Relaxed structures: Cr(110) on TaN(110) (rock salt structure)

The metal film is strained to fit the substrate, and the learned potential PET-MAD placed it. DFT then relaxed the substrate's upper half and the film's two nearest planes, with the rest of the film rigid.

The substrate's slab alone (18 N and 18 Ta atoms), relaxed in r2SCAN+rVV10:
36
Lattice="3.1021 4.387 0 -6.2042 4.387 0 0 0 26.4844" pbc="T T F"
N -3.102 2.274 5.5
N 0 2.274 5.5
N -3.102 6.661 5.5
Ta 0 0.008 5.679
Ta -3.102 4.395 5.679
Ta 0 4.395 5.679
Ta -1.551 2.477 6.866
Ta 1.551 2.477 6.866
Ta -1.551 6.864 6.866
N -4.653 4.756 7.075
N -1.551 4.756 7.075
N 1.551 4.756 7.075
Ta 0 0 8.581
N -3.102 2.193 8.581
N 0 2.193 8.581
Ta -3.102 4.387 8.581
Ta 0 4.387 8.581
N -3.102 6.58 8.581
Ta -1.543 2.496 10.049
Ta 1.537 2.473 10.042
N -4.645 4.674 10.083
N -1.552 4.681 10.144
N 1.554 4.672 10.148
Ta -1.546 6.832 10.056
N -3.105 2.207 11.586
N 0.012 2.281 11.596
N -3.12 6.672 11.623
Ta 0.054 0.101 11.806
Ta -3.147 4.483 11.771
Ta 0.013 4.5 11.886
Ta -1.549 2.646 13.038
N 1.582 4.507 13.038
Ta -1.533 6.843 13.04
Ta -4.69 6.455 13.066
N -1.56 4.673 13.269
N -4.665 4.485 13.438

The substrate's slab alone (18 N and 18 Ta atoms), relaxed in r2SCAN+rVV10:
36
Lattice="3.1021 4.387 0 -6.2042 4.387 0 0 0 26.4844" pbc="T T F"
N -3.102 2.274 5.5
N 0 2.274 5.5
N -3.102 6.661 5.5
Ta 0 0.008 5.679
Ta -3.102 4.395 5.679
Ta 0 4.395 5.679
Ta -1.551 2.477 6.866
Ta 1.551 2.477 6.866
Ta -1.551 6.864 6.866
N -4.653 4.756 7.075
N -1.551 4.756 7.075
N 1.551 4.756 7.075
Ta 0 0 8.581
N -3.102 2.193 8.581
N 0 2.193 8.581
Ta -3.102 4.387 8.581
Ta 0 4.387 8.581
N -3.102 6.58 8.581
Ta -1.548 2.455 10.079
Ta 1.554 2.455 10.079
N -4.656 4.665 10.104
N -1.553 4.665 10.104
N 1.549 4.665 10.104
Ta -1.548 6.842 10.079
N 0 2.109 11.581
N -3.102 6.496 11.581
N 0 6.496 11.581
Ta -3.108 4.388 11.813
Ta -0.006 4.388 11.813
Ta 3.096 4.387 11.813
Ta -1.552 2.447 12.992
Ta 1.55 2.447 12.992
Ta -1.552 6.834 12.992
N -4.657 4.588 13.179
N -1.554 4.588 13.179
N 1.548 4.588 13.18

The strained film alone (24 Cr atoms), relaxed in r2SCAN+rVV10:
24
Lattice="3.1021 4.387 0 -6.2042 4.387 0 0 0 26.4844" pbc="T T F"
Cr 0.963 1.397 15.405
Cr -1.622 2.128 15.405
Cr 2.515 3.591 15.405
Cr -0.071 4.322 15.405
Cr -2.656 5.053 15.405
Cr -1.105 7.246 15.405
Cr 0.446 2.86 17.443
Cr -2.139 3.591 17.443
Cr -4.724 4.322 17.443
Cr 1.997 5.054 17.443
Cr -0.588 5.785 17.443
Cr -3.173 6.516 17.443
Cr 0.963 1.398 19.496
Cr -1.622 2.129 19.497
Cr 2.514 3.591 19.497
Cr -0.071 4.322 19.496
Cr -2.656 5.054 19.497
Cr -1.105 7.247 19.496
Cr 0.446 2.86 21.579
Cr -2.139 3.591 21.579
Cr -4.724 4.322 21.579
Cr 1.997 5.054 21.579
Cr -0.588 5.785 21.579
Cr -3.173 6.516 21.579
